Relaxed point defects in CdIn4As4S (R3m)

Each is one defect in a periodic cell, named by the atoms that it adds and removes. Nearby atoms may have rearranged, and its site needn't be the most stable one. Unless it was free, the lattice is the bulk crystal's, which may come from another functional.

V in place of one Cd atom (As28Cd6In28S7V, atomic moments summing to 2.5 μB), loosely relaxed in r2SCAN+rVV10:
70
Lattice="-8.5509 -7.4053 0 2.1377 -11.1079 0 0 -2.4684 17.4208" pbc="T T T"
Cd -4.302 -14.863 -0.001
Cd -2.176 -11.109 0.004
Cd 0.001 -7.432 0.011
V -8.484 -7.49 0.263
S -6.442 -16.226 0.84
S 0.066 -12.237 0.844
S -4.305 -12.381 0.897
S -6.397 -8.602 0.858
S -2.138 -8.649 0.917
S -4.253 -4.906 0.899
S 0.002 -4.941 0.897
In -6.436 -16.057 3.364
In -4.297 -12.337 3.4
In -0.007 -12.308 3.371
In -6.413 -8.623 3.391
In -2.148 -8.625 3.419
In -4.283 -4.925 3.405
In -0.016 -4.922 3.403
As -6.426 -13.596 4.239
As -2.132 -13.564 4.237
As -0.004 -2.455 4.246
As -4.281 -9.879 4.261
As -0.007 -9.867 4.284
As -6.419 -6.164 4.259
As -2.143 -6.166 4.282
In -4.285 -17.276 6.914
In -6.427 -13.587 6.898
In -2.134 -13.561 6.895
In -4.288 -9.871 6.919
In -0.009 -9.864 6.938
In -2.155 -6.171 6.936
In -0.009 -2.459 6.903
As -6.413 -18.519 7.802
As -4.268 -14.809 7.772
As -6.421 -11.122 7.779
As -2.139 -11.111 7.803
As -4.289 -7.416 7.812
As -0.004 -7.402 7.812
As -2.138 -3.701 7.792
In -4.277 -14.804 10.429
In -6.422 -11.104 10.436
In -2.14 -3.692 10.447
In -6.422 -18.517 10.455
In -2.126 -11.113 10.462
In -4.3 -7.413 10.472
In -0.002 -7.379 10.472
As -6.407 -16.047 11.31
As -2.137 -16.048 11.312
As -4.273 -12.345 11.308
As -2.133 -8.643 11.312
As 0.014 -12.356 11.364
As -6.43 -8.66 11.359
As 0.002 -4.918 11.355
In -6.421 -16.039 13.962
In -2.147 -16.047 13.966
In 0.049 -12.37 14.034
In -4.268 -12.335 13.96
In -6.474 -8.675 14.027
In -2.132 -8.631 13.959
In 0 -4.855 14.019
As -4.281 -17.293 14.827
As -6.411 -13.572 14.812
As -2.134 -13.585 14.831
As -4.267 -9.87 14.82
As 0.005 -9.88 14.836
As -2.123 -6.167 14.819
As -0.002 -2.468 15.122
Cd -6.414 -13.598 17.401
Cd -4.216 -9.831 17.407
Cd -2.114 -6.13 17.41

V in place of one Cd atom (As28Cd6In28S7V, charge +1, atomic moments summing to 1.8 μB), relaxed in HSE06:
70
Lattice="-8.5509 -7.4053 0 2.1377 -11.1079 0 0 -2.4684 17.4208" pbc="T T T"
V -6.412 -18.513 0.154
S -6.41 -16.234 0.848
S 0.165 -12.253 0.847
S -6.574 -8.545 0.847
S -4.284 -12.351 0.908
S -2.175 -8.641 0.925
S 0.014 -4.977 0.928
S -4.246 -4.904 0.921
In -6.425 -16.077 3.409
In -4.29 -12.333 3.412
In 0.027 -12.312 3.407
In -6.453 -8.61 3.408
In -2.162 -8.627 3.43
In -4.273 -4.918 3.426
In -0.015 -4.945 3.434
As -6.413 -13.606 4.241
As -2.119 -13.553 4.236
As -4.305 -9.869 4.248
As -0.015 -9.867 4.284
As -6.405 -6.164 4.275
As -2.147 -6.175 4.296
As 0 -2.48 4.274
In -4.283 -17.276 6.935
In -6.422 -13.587 6.906
In -2.129 -13.557 6.901
In -4.294 -9.869 6.917
In -0.008 -9.862 6.946
In -2.155 -6.17 6.949
In -0.006 -2.464 6.933
As -6.414 -18.517 7.805
As -4.263 -14.805 7.77
As -6.415 -11.125 7.786
As -2.142 -11.108 7.795
As -4.287 -7.42 7.812
As -0.001 -7.399 7.811
As -2.14 -3.702 7.8
In -4.272 -14.804 10.423
In -6.414 -11.108 10.439
In -6.42 -18.513 10.457
In -2.124 -11.112 10.455
In -4.298 -7.422 10.468
In -0.002 -7.382 10.466
In -2.141 -3.7 10.451
As -2.138 -16.058 11.305
As -6.404 -16.043 11.302
As -4.265 -12.348 11.304
As -2.131 -8.646 11.311
As 0.018 -12.36 11.36
As -6.433 -8.662 11.36
As 0.007 -4.919 11.354
In -2.145 -16.056 13.945
In -6.414 -16.031 13.942
In -4.263 -12.339 13.945
In -2.131 -8.637 13.949
In 0.011 -12.35 14.016
In -6.426 -8.653 14.014
In 0.002 -4.918 14.007
As -4.283 -17.285 14.819
As -6.395 -13.573 14.822
As -2.132 -13.6 14.823
As -4.26 -9.883 14.825
As 0.016 -9.874 14.824
As -2.132 -6.176 14.822
As 0.004 -2.476 15.067
Cd -4.239 -17.283 17.403
Cd -6.435 -13.609 17.406
Cd -2.17 -13.548 17.405
Cd -0.046 -9.899 17.409
Cd -4.272 -9.817 17.409
Cd -2.086 -6.19 17.407

V in place of one Cd atom (As28Cd6In28S7V, atomic moments summing to 2.6 μB), loosely relaxed in HSE06:
70
Lattice="-8.5509 -7.4053 0 2.1377 -11.1079 0 0 -2.4684 17.4208" pbc="T T T"
Cd 0.003 -7.434 -0.001
V -8.494 -7.484 0.26
S -6.435 -16.189 0.869
S -4.293 -12.379 0.907
S 0.038 -12.258 0.868
S -6.38 -8.616 0.881
S -2.135 -8.646 0.925
S -4.254 -4.915 0.911
S 0.004 -4.947 0.907
In -6.433 -16.053 3.381
In -4.294 -12.338 3.404
In -0.014 -12.314 3.384
In -6.407 -8.627 3.402
In -2.148 -8.626 3.422
In -4.283 -4.926 3.409
In -0.017 -4.922 3.406
As -6.426 -13.59 4.244
As -2.136 -13.567 4.249
As -0.003 -2.455 4.247
As -4.277 -9.881 4.273
As -0.007 -9.87 4.285
As -6.418 -6.167 4.262
As -2.144 -6.167 4.281
In -4.286 -17.274 6.915
In -6.427 -13.583 6.9
In -2.138 -13.563 6.903
In -4.287 -9.872 6.927
In -0.008 -9.863 6.938
In -2.154 -6.168 6.934
In -0.009 -2.46 6.903
As -6.414 -18.519 7.798
As -4.273 -14.808 7.775
As -6.423 -11.12 7.78
As -2.137 -11.112 7.802
As -4.288 -7.413 7.806
As -0.003 -7.4 7.809
As -2.138 -3.7 7.792
In -4.278 -14.803 10.43
In -6.422 -11.1 10.434
In -2.141 -3.692 10.447
In -6.421 -18.517 10.452
In -2.127 -11.112 10.46
In -4.3 -7.413 10.465
In -0.002 -7.38 10.466
As -6.408 -16.047 11.305
As -2.138 -16.05 11.308
As -4.274 -12.343 11.303
As -2.134 -8.641 11.306
As 0.003 -4.918 11.346
As 0.014 -12.354 11.36
As -6.429 -8.656 11.355
In -6.42 -16.035 13.956
In -2.148 -16.046 13.961
In 0.043 -12.369 14.028
In -4.272 -12.334 13.954
In -6.47 -8.672 14.02
In -2.133 -8.629 13.952
In -0.001 -4.862 14.008
As -4.281 -17.291 14.819
As -6.41 -13.571 14.813
As -2.137 -13.585 14.823
As -4.266 -9.871 14.815
As 0.005 -9.879 14.824
As -2.126 -6.166 14.816
As -0.001 -2.471 15.078
Cd -4.294 -17.328 17.415
Cd -6.408 -13.601 17.404
Cd -2.174 -13.572 17.415
Cd -4.216 -9.837 17.405
Cd -2.117 -6.138 17.411

V in place of one Cd atom (As28Cd6In28S7V, charge +3, atomic moments summing to 1.8 μB), loosely relaxed in HSE06:
70
Lattice="-8.5509 -7.4053 0 2.1377 -11.1079 0 0 -2.4684 17.4208" pbc="T T T"
Cd -4.24 -14.819 0.027
Cd -6.44 -11.156 0.026
Cd -2.193 -11.069 0.018
Cd -0.054 -7.434 0.027
Cd -4.266 -7.335 0.028
Cd -2.08 -3.713 0.03
V -6.407 -18.52 0.19
S -6.417 -16.249 0.851
S -4.288 -12.353 0.909
S 0.175 -12.241 0.851
S -2.182 -8.64 0.93
S -6.583 -8.537 0.856
S 0.011 -4.981 0.929
S -4.244 -4.896 0.921
In -6.429 -16.079 3.413
In -4.292 -12.337 3.416
In 0.027 -12.314 3.411
In -6.455 -8.613 3.42
In -2.166 -8.628 3.437
In -4.272 -4.915 3.43
In -0.017 -4.946 3.438
As -6.418 -13.605 4.231
As -2.122 -13.551 4.227
As -4.308 -9.873 4.24
As -0.019 -9.867 4.274
As -6.406 -6.162 4.265
As -2.151 -6.173 4.289
As -0.005 -2.482 4.271
In -4.287 -17.28 6.905
In -6.422 -13.597 6.875
In -2.122 -13.559 6.873
In -4.295 -9.874 6.891
In -0.008 -9.864 6.918
In -2.161 -6.175 6.926
In -0.007 -2.468 6.911
As -6.423 -18.512 7.798
As -4.266 -14.799 7.757
As -6.424 -11.124 7.78
As -2.148 -11.101 7.791
As -4.3 -7.416 7.806
As -0.01 -7.393 7.802
As -2.146 -3.698 7.797
In -6.413 -18.52 10.424
In -4.262 -14.813 10.381
In -6.4 -11.122 10.404
In -2.105 -11.121 10.424
In -4.297 -7.435 10.434
In 0.006 -7.385 10.429
In -2.136 -3.709 10.422
As -6.408 -16.029 11.308
As -2.145 -16.05 11.313
As -4.264 -12.338 11.311
As -2.137 -8.634 11.315
As 0.019 -12.352 11.376
As -6.444 -8.659 11.369
As 0.002 -4.904 11.365
In -2.134 -16.072 13.937
In -6.401 -16.037 13.931
In -4.244 -12.346 13.936
In -2.117 -8.646 13.937
In 0.028 -12.357 14.016
In -6.416 -8.665 14.007
In 0.016 -4.931 14.001
As -2.132 -13.594 14.847
As -4.281 -17.273 14.85
As -6.389 -13.563 14.85
As -4.257 -9.872 14.852
As 0.015 -9.858 14.851
As -2.135 -6.17 14.852
As 0.005 -2.471 15.082

V in place of one Cd atom (As28Cd6In28S7V, charge -1, atomic moments summing to 3.2 μB), relaxed in HSE06:
70
Lattice="-8.5509 -7.4053 0 2.1377 -11.1079 0 0 -2.4684 17.4208" pbc="T T T"
Cd -4.291 -14.851 0.007
Cd -6.407 -11.122 0.002
Cd -2.165 -11.104 0.009
Cd 0.012 -7.422 0.007
Cd -2.121 -3.664 0.009
V -8.499 -7.455 0.218
S -6.391 -8.608 0.848
S -6.429 -16.154 0.862
S -4.291 -12.37 0.917
S 0.041 -12.252 0.854
S -2.127 -8.635 0.909
S -4.255 -4.917 0.923
S 0.001 -4.939 0.92
In -6.417 -16.048 3.375
In -4.315 -12.33 3.426
In -0.04 -12.319 3.375
In -6.398 -8.646 3.378
In -2.124 -8.632 3.419
In -4.291 -4.924 3.428
In -0.03 -4.911 3.426
As -0.017 -2.437 4.237
As -6.443 -13.581 4.255
As -2.168 -13.565 4.262
As -4.255 -9.87 4.279
As 0.02 -9.87 4.28
As -6.415 -6.179 4.255
As -2.149 -6.167 4.285
In -4.28 -17.281 6.907
In -6.432 -13.58 6.903
In -2.154 -13.571 6.908
In -4.275 -9.89 6.926
In 0.003 -9.873 6.929
In -2.153 -6.167 6.934
In -0.013 -2.466 6.894
As -6.401 -18.523 7.8
As -4.287 -14.816 7.782
As -6.424 -11.118 7.784
As -2.121 -11.118 7.815
As -4.281 -7.417 7.8
As -0.007 -7.405 7.804
As -2.146 -3.7 7.791
In -6.417 -18.52 10.448
In -4.289 -14.809 10.432
In -6.424 -11.104 10.432
In -2.141 -3.7 10.44
In -2.123 -11.12 10.463
In -4.293 -7.409 10.45
In -0.007 -7.385 10.453
As -6.419 -16.052 11.31
As -2.142 -16.052 11.31
As -4.275 -12.347 11.312
As -6.418 -8.651 11.346
As -2.135 -8.641 11.304
As 0.002 -4.927 11.344
As 0.021 -12.359 11.359
In -2.136 -8.63 13.948
In -6.423 -16.043 13.957
In -2.144 -16.049 13.961
In 0.047 -12.374 14.017
In -4.273 -12.34 13.958
In -6.465 -8.668 14.002
In 0.001 -4.874 14
As -4.279 -17.291 14.828
As -6.408 -13.579 14.829
As -2.132 -13.586 14.836
As -4.267 -9.87 14.821
As -0.002 -9.883 14.83
As -2.125 -6.169 14.833
As 0.008 -2.474 15.048
Cd -4.227 -9.84 17.415

Ti in place of one Cd atom (As28Cd6In28S7Ti, atomic moments summing to 1.6 μB), loosely relaxed in r2SCAN+rVV10:
70
Lattice="-8.5509 -7.4053 0 2.1377 -11.1079 0 0 -2.4684 17.4208" pbc="T T T"
Cd -0.009 -7.41 -0.001
Ti 2.13 -11.1 0.193
S -6.409 -16.121 0.877
S -4.284 -12.341 0.903
S 0.068 -12.301 0.876
S -6.488 -8.585 0.87
S -2.15 -8.643 0.907
S -4.263 -4.92 0.905
S 0.008 -4.948 0.908
In -6.424 -16.036 3.403
In -4.291 -12.333 3.41
In -0.009 -12.334 3.398
In -6.422 -8.631 3.394
In -2.145 -8.631 3.413
In -4.288 -4.933 3.412
In -0.016 -4.928 3.416
As -6.42 -13.579 4.265
As -2.141 -13.575 4.255
As -4.28 -9.873 4.263
As -0.003 -9.875 4.27
As -6.418 -6.174 4.269
As -2.144 -6.173 4.278
As -0.002 -2.467 4.266
In -4.282 -17.279 6.921
In -6.423 -13.577 6.919
In -2.14 -13.567 6.909
In -4.285 -9.87 6.92
In -0.007 -9.867 6.923
In -2.152 -6.171 6.932
In -0.006 -2.463 6.919
As -6.414 -18.518 7.8
As -4.27 -14.814 7.786
As -6.415 -11.116 7.794
As -2.136 -11.111 7.799
As -4.282 -7.415 7.81
As -0.003 -7.407 7.805
As -2.138 -3.706 7.794
In -4.275 -14.808 10.439
In -6.415 -11.106 10.446
In -2.14 -3.702 10.443
In -6.419 -18.514 10.451
In -2.13 -11.114 10.455
In -4.289 -7.415 10.464
In 0 -7.394 10.458
As -2.133 -16.054 11.314
As -6.406 -16.05 11.316
As 0.013 -12.359 11.34
As -4.268 -12.35 11.316
As -6.422 -8.654 11.342
As -2.131 -8.649 11.315
As 0.005 -4.933 11.334
In -2.141 -16.054 13.964
In -6.419 -16.04 13.967
In 0.047 -12.371 13.997
In -4.266 -12.34 13.967
In -6.455 -8.665 13.998
In -2.134 -8.64 13.962
In 0.002 -4.889 13.989
As -4.275 -17.292 14.825
As -6.406 -13.578 14.824
As -2.123 -13.59 14.824
As -4.268 -9.876 14.829
As 0.006 -9.89 14.829
As -2.122 -6.178 14.823
As 0.01 -2.482 15.026
Cd -4.266 -17.275 17.416
Cd -6.422 -13.572 17.414
Cd -2.154 -13.571 17.414
Cd -4.271 -9.852 17.419
Cd -2.119 -6.169 17.414

Ti in place of one Cd atom (As28Cd6In28S7Ti, charge +1, atomic moments summing to 0.9 μB), relaxed in r2SCAN+rVV10:
70
Lattice="-8.5509 -7.4053 0 2.1377 -11.1079 0 0 -2.4684 17.4208" pbc="T T T"
Ti 2.13 -11.115 0.173
S -6.382 -16.198 0.846
S 0.121 -12.294 0.828
S -4.287 -12.347 0.898
S -2.159 -8.644 0.911
S -6.534 -8.544 0.858
S 0.016 -4.973 0.91
S -4.253 -4.915 0.905
In -6.422 -16.058 3.408
In -4.288 -12.336 3.409
In 0.019 -12.323 3.402
In -6.433 -8.627 3.413
In -2.155 -8.627 3.422
In -4.275 -4.928 3.417
In -0.016 -4.944 3.423
As -6.414 -13.593 4.246
As -2.124 -13.565 4.233
As -4.287 -9.878 4.254
As -0.009 -9.871 4.268
As -6.408 -6.17 4.267
As -2.145 -6.176 4.289
As 0 -2.483 4.268
In -4.286 -17.277 6.928
In -6.422 -13.586 6.907
In -2.129 -13.558 6.899
In -4.291 -9.868 6.919
In -0.006 -9.863 6.934
In -2.156 -6.172 6.944
In -0.008 -2.463 6.928
As -6.415 -18.518 7.802
As -4.263 -14.807 7.767
As -6.416 -11.123 7.781
As -2.137 -11.107 7.792
As -4.289 -7.418 7.812
As -0.002 -7.402 7.804
As -2.139 -3.704 7.793
In -4.274 -14.803 10.42
In -6.415 -11.109 10.432
In -2.125 -11.113 10.449
In -2.144 -3.701 10.441
In -6.424 -18.511 10.452
In -4.3 -7.42 10.466
In -0.003 -7.381 10.457
As -2.139 -16.056 11.298
As -6.407 -16.041 11.297
As 0.016 -12.362 11.346
As -4.266 -12.347 11.301
As -2.132 -8.646 11.299
As 0.004 -4.918 11.342
As -6.438 -8.665 11.353
In -2.15 -16.067 13.936
In -6.423 -16.024 13.938
In -4.256 -12.338 13.942
In -2.133 -8.632 13.937
In 0.012 -12.346 13.996
In -6.437 -8.66 14.006
In 0.004 -4.918 13.99
As -4.292 -17.285 14.813
As -6.391 -13.568 14.821
As -2.129 -13.606 14.813
As -4.262 -9.878 14.819
As 0.008 -9.87 14.822
As -2.131 -6.174 14.816
As -0.024 -2.486 15.061
Cd -4.227 -17.269 17.394
Cd -6.43 -13.612 17.401
Cd -2.191 -13.546 17.392
Cd -0.038 -9.89 17.404
Cd -4.252 -9.826 17.4
Cd -2.097 -6.208 17.397

Ti in place of one Cd atom (As64Cd15In64S16Ti, charge +2), relaxed in r2SCAN+rVV10:
160
Lattice="-17.1018 0 0 -8.5509 -14.8106 0 -8.5509 4.9369 17.4208" pbc="T T T"
Cd -19.221 -11.094 0.01
Cd -14.988 -11.098 0.009
Cd -21.372 -7.402 0.014
Cd -17.101 -7.427 0.009
Cd -12.827 -7.41 0.013
Cd -8.552 -7.406 0.014
Cd -10.685 -3.706 0.015
Cd -6.414 -3.71 0.015
Cd -8.558 0 0.015
Ti -17.096 0.004 0.138
S -8.549 -12.557 0.817
S -15.149 -1.126 0.814
S -1.946 -1.127 0.81
S -21.367 -12.334 0.923
S -17.106 -12.348 0.911
S -12.844 -12.342 0.923
S -10.684 -8.66 0.908
S -6.415 -8.654 0.907
S -19.241 -8.638 0.912
S -14.962 -8.641 0.911
S -17.099 -4.951 0.923
S -12.835 -4.929 0.908
S -8.551 -4.941 0.915
S -4.258 -4.923 0.906
S -10.71 -1.233 0.908
S -6.406 -1.237 0.909
In -25.655 -12.377 3.433
In -21.356 -12.324 3.435
In -17.106 -12.336 3.416
In -12.854 -12.329 3.434
In -23.506 -8.637 3.414
In -19.236 -8.638 3.416
In -14.972 -8.642 3.415
In -10.702 -8.641 3.414
In -17.101 -4.963 3.435
In -21.373 -4.944 3.413
In -12.831 -4.948 3.415
In -8.553 -4.937 3.42
In -19.21 -1.216 3.427
In -14.994 -1.217 3.432
In -10.686 -1.224 3.415
In -6.421 -1.226 3.417
As -8.552 -9.892 4.224
As -12.844 -2.461 4.226
As -4.259 -2.457 4.225
As -23.502 -13.566 4.27
As -19.235 -13.575 4.286
As -14.977 -13.576 4.284
As -10.707 -13.567 4.27
As -21.375 -9.862 4.286
As -17.105 -9.873 4.279
As -12.833 -9.866 4.284
As -19.245 -6.175 4.285
As -14.96 -6.179 4.287
As -10.692 -6.175 4.275
As -6.41 -6.171 4.273
As -17.103 -2.484 4.271
As -8.554 -2.464 4.276
In -25.654 -9.888 6.895
In -21.373 -9.87 6.936
In -17.103 -9.875 6.929
In -12.832 -9.871 6.934
In -23.507 -6.175 6.927
In -19.24 -6.177 6.936
In -14.963 -6.179 6.937
In -10.697 -6.176 6.928
In -21.366 -2.462 6.897
In -17.102 -2.47 6.939
In -12.84 -2.464 6.899
In -8.553 -2.46 6.929
In -19.241 1.233 6.937
In -14.964 1.234 6.937
In -10.685 1.236 6.937
In -6.42 1.235 6.934
As -27.79 -11.106 7.788
As -23.518 -11.105 7.788
As -19.238 -11.106 7.813
As -14.967 -11.108 7.81
As -25.653 -7.417 7.772
As -21.372 -7.408 7.825
As -17.103 -7.41 7.813
As -12.832 -7.41 7.824
As -23.507 -3.697 7.773
As -19.244 -3.703 7.791
As -14.963 -3.705 7.792
As -10.7 -3.698 7.776
As -21.381 -0.003 7.789
As -17.103 0 7.796
As -12.826 -0.004 7.79
As -8.552 0.006 7.825
In -27.783 -11.112 10.438
In -23.523 -11.111 10.439
In -25.653 -7.409 10.421
In -23.515 -3.705 10.423
In -19.244 -3.699 10.441
In -14.962 -3.701 10.442
In -10.69 -3.705 10.426
In -21.374 -0.011 10.438
In -17.103 -0.003 10.447
In -12.83 -0.011 10.439
In -19.245 -11.114 10.458
In -14.957 -11.115 10.454
In -21.369 -7.411 10.478
In -17.103 -7.406 10.458
In -12.833 -7.412 10.476
In -8.55 0.007 10.476
As -27.786 -8.645 11.313
As -23.52 -8.644 11.314
As -25.653 -4.94 11.295
As -21.379 -4.933 11.315
As -17.104 -4.934 11.308
As -12.827 -4.935 11.316
As -23.512 -1.24 11.314
As -19.239 -1.236 11.317
As -14.966 -1.237 11.317
As -10.692 -1.238 11.316
As -21.369 2.46 11.306
As -17.102 2.465 11.317
As -12.835 2.46 11.305
As -19.219 -8.656 11.366
As -14.984 -8.656 11.362
As -8.549 2.493 11.363
In -25.655 -4.939 13.942
In -17.104 -4.91 13.945
In -21.344 2.444 13.944
In -12.853 2.445 13.942
In -27.774 -8.627 13.951
In -23.533 -8.627 13.952
In -19.266 -8.627 14.009
In -14.937 -8.631 14.001
In -21.399 -4.931 13.953
In -12.809 -4.932 13.954
In -23.517 -1.26 13.953
In -10.686 -1.258 13.955
In -19.241 -1.241 13.959
In -14.964 -1.239 13.959
In -8.546 2.433 14.004
In -17.099 2.467 13.959
As -29.919 -9.898 14.822
As -25.654 -9.88 14.844
As -21.388 -9.899 14.822
As -27.789 -6.171 14.839
As -23.522 -6.17 14.838
As -19.233 -6.157 14.824
As -14.977 -6.162 14.821
As -25.653 -2.476 14.838
As -21.374 -2.469 14.842
As -17.102 -2.462 14.844
As -12.831 -2.468 14.843
As -23.492 1.23 14.821
As -19.225 1.223 14.845
As -14.972 1.225 14.845
As -10.706 1.233 14.822
As -17.106 -9.883 15.118
Cd -29.869 -9.81 17.396
Cd -21.455 -9.82 17.395
Cd -19.328 -6.151 17.397
Cd -31.986 -6.145 17.394
Cd -23.531 1.147 17.396
Cd -27.762 1.167 17.398

Ti in place of one Cd atom (As28Cd6In28S7Ti, charge +2), loosely relaxed in HSE06:
70
Lattice="-8.5509 -7.4053 0 2.1377 -11.1079 0 0 -2.4684 17.4208" pbc="T T T"
Ti -6.41 -18.522 0.133
S -6.41 -16.285 0.824
S 0.202 -12.227 0.832
S -6.612 -8.525 0.84
S -4.288 -12.355 0.912
S -2.181 -8.641 0.933
S 0.01 -4.977 0.933
S -4.243 -4.901 0.924
In -6.423 -16.082 3.436
In -4.289 -12.336 3.421
In 0.033 -12.309 3.445
In -2.166 -8.619 3.442
In -0.016 -4.952 3.446
In -4.258 -4.913 3.435
In -6.451 -8.609 3.455
As -6.412 -13.606 4.239
As -2.118 -13.551 4.237
As -4.299 -9.875 4.252
As -0.018 -9.861 4.287
As -6.394 -6.156 4.276
As -2.146 -6.173 4.309
As 0.001 -2.489 4.28
In -4.282 -17.274 6.946
In -6.421 -13.59 6.909
In -2.122 -13.553 6.907
In -4.292 -9.867 6.928
In -0.005 -2.46 6.948
In -0.005 -9.857 6.96
In -2.157 -6.169 6.964
As -6.413 -18.514 7.809
As -4.259 -14.802 7.762
As -6.414 -11.127 7.78
As -2.137 -11.105 7.798
As -4.289 -7.42 7.818
As 0 -7.394 7.812
As -2.138 -3.7 7.803
In -4.27 -14.803 10.41
In -6.409 -11.113 10.429
In -2.148 -3.703 10.45
In -6.42 -18.507 10.457
In -2.118 -11.113 10.456
In -4.3 -7.427 10.469
In -0.002 -7.379 10.462
As -2.144 -16.062 11.297
As -6.404 -16.036 11.292
As -4.26 -12.35 11.295
As -2.129 -8.646 11.303
As 0.006 -4.91 11.349
As 0.027 -12.366 11.364
As -6.442 -8.672 11.356
In -2.159 -16.079 13.924
In -6.42 -16.017 13.918
In -4.251 -12.337 13.924
In -2.128 -8.633 13.93
In -0.037 -12.33 14.008
In -6.387 -8.637 13.996
In 0.004 -4.968 13.986
As -4.305 -17.28 14.82
As -6.381 -13.563 14.822
As -2.143 -13.624 14.82
As -4.251 -9.886 14.823
As 0.019 -9.862 14.825
As -2.142 -6.173 14.823
As -0.002 -2.475 15.114
Cd -4.202 -17.266 17.393
Cd -6.439 -13.657 17.395
Cd -2.218 -13.523 17.39
Cd -0.087 -9.88 17.4
Cd -4.24 -9.794 17.397
Cd -2.082 -6.222 17.399

Ti in place of one Cd atom (As28Cd6In28S7Ti, charge +1, atomic moments summing to 0.9 μB), relaxed in HSE06:
70
Lattice="-8.5509 -7.4053 0 2.1377 -11.1079 0 0 -2.4684 17.4208" pbc="T T T"
Ti -6.411 -18.519 0.172
S -6.404 -16.194 0.857
S -4.281 -12.353 0.912
S 0.133 -12.281 0.864
S -6.536 -8.574 0.87
S -2.167 -8.645 0.926
S 0.011 -4.976 0.928
S -4.248 -4.913 0.921
In -6.421 -16.067 3.422
In -4.287 -12.336 3.417
In 0.021 -12.32 3.424
In -6.446 -8.619 3.428
In -2.158 -8.628 3.432
In -4.273 -4.925 3.428
In -0.015 -4.946 3.435
As -6.413 -13.6 4.249
As -2.124 -13.562 4.243
As -4.296 -9.874 4.256
As -0.01 -9.868 4.282
As -6.406 -6.166 4.279
As -2.145 -6.176 4.296
As -0.001 -2.484 4.281
In -4.282 -17.274 6.938
In -6.421 -13.582 6.911
In -2.13 -13.559 6.906
In -4.292 -9.868 6.923
In -0.007 -9.86 6.945
In -0.005 -2.463 6.939
In -2.154 -6.168 6.95
As -6.414 -18.516 7.804
As -4.265 -14.804 7.773
As -6.414 -11.122 7.791
As -2.14 -11.107 7.794
As -4.285 -7.417 7.811
As 0 -7.398 7.807
As -2.139 -3.701 7.802
In -4.275 -14.802 10.424
In -6.413 -11.106 10.44
In -2.141 -3.699 10.45
In -6.42 -18.508 10.454
In -2.126 -11.108 10.45
In -4.296 -7.417 10.463
In -0.002 -7.381 10.46
As -2.139 -16.054 11.302
As -6.406 -16.04 11.304
As 0.016 -12.356 11.347
As -4.265 -12.346 11.304
As -6.43 -8.658 11.349
As -2.132 -8.643 11.306
As 0.007 -4.921 11.347
In -2.146 -16.058 13.941
In -6.416 -16.028 13.942
In -4.262 -12.338 13.943
In -2.134 -8.636 13.942
In 0.013 -12.35 13.998
In -6.43 -8.653 13.997
In -0.001 -4.915 13.995
As -4.282 -17.286 14.815
As -6.399 -13.569 14.819
As -2.13 -13.599 14.817
As -4.265 -9.88 14.82
As 0.012 -9.874 14.817
As -2.132 -6.176 14.819
As 0.002 -2.472 15.038
Cd -4.228 -17.276 17.399
Cd -6.431 -13.63 17.402
Cd -2.189 -13.545 17.398
Cd -0.053 -9.887 17.402
Cd -4.255 -9.821 17.403
Cd -2.094 -6.204 17.404

Ti in place of one Cd atom (As28Cd6In28S7Ti, atomic moments summing to 1.6 μB), relaxed in HSE06:
70
Lattice="-8.5509 -7.4053 0 2.1377 -11.1079 0 0 -2.4684 17.4208" pbc="T T T"
Ti -6.414 -18.507 0.201
S -6.41 -16.094 0.901
S -4.282 -12.344 0.912
S 0.047 -12.316 0.895
S -6.458 -8.607 0.895
S -2.147 -8.642 0.916
S -4.265 -4.926 0.914
S 0.006 -4.948 0.917
In -6.424 -16.036 3.412
In -4.289 -12.332 3.412
In -0.01 -12.334 3.405
In -6.423 -8.631 3.405
In -2.147 -8.631 3.415
In -4.286 -4.931 3.414
In -0.017 -4.928 3.418
As -6.419 -13.577 4.266
As -2.141 -13.574 4.262
As -4.281 -9.872 4.268
As -0.004 -9.875 4.274
As -6.417 -6.173 4.272
As -2.145 -6.174 4.279
As -0.004 -2.467 4.27
In -4.283 -17.277 6.922
In -6.422 -13.576 6.919
In -2.143 -13.567 6.913
In -4.285 -9.87 6.922
In -0.008 -9.867 6.925
In -2.15 -6.17 6.93
In -0.007 -2.463 6.92
As -6.415 -18.517 7.797
As -4.273 -14.813 7.788
As -6.415 -11.115 7.793
As -2.137 -11.112 7.796
As -4.281 -7.413 7.803
As -0.001 -7.407 7.802
As -2.139 -3.705 7.793
In -6.418 -18.515 10.448
In -4.276 -14.808 10.439
In -6.416 -11.105 10.443
In -2.138 -3.701 10.444
In -2.133 -11.111 10.451
In -4.287 -7.412 10.457
In -0.001 -7.397 10.455
As -6.407 -16.051 11.313
As -2.133 -16.054 11.312
As 0.01 -12.355 11.332
As -4.27 -12.348 11.312
As -6.418 -8.652 11.336
As -2.132 -8.648 11.313
As 0.006 -4.936 11.327
In -6.415 -16.04 13.963
In -2.139 -16.05 13.961
In 0.044 -12.37 13.987
In -4.268 -12.341 13.962
In -6.456 -8.666 13.99
In -2.134 -8.64 13.958
In 0.001 -4.887 13.98
As -4.272 -17.294 14.819
As -6.409 -13.576 14.819
As -2.122 -13.587 14.822
As -4.27 -9.877 14.82
As 0.009 -9.89 14.821
As -2.122 -6.176 14.819
As 0.007 -2.48 14.992
Cd -4.267 -17.278 17.414
Cd -6.42 -13.577 17.414
Cd -2.151 -13.572 17.415
Cd -4.27 -9.858 17.415
Cd -0.007 -9.877 17.416
Cd -2.123 -6.172 17.414
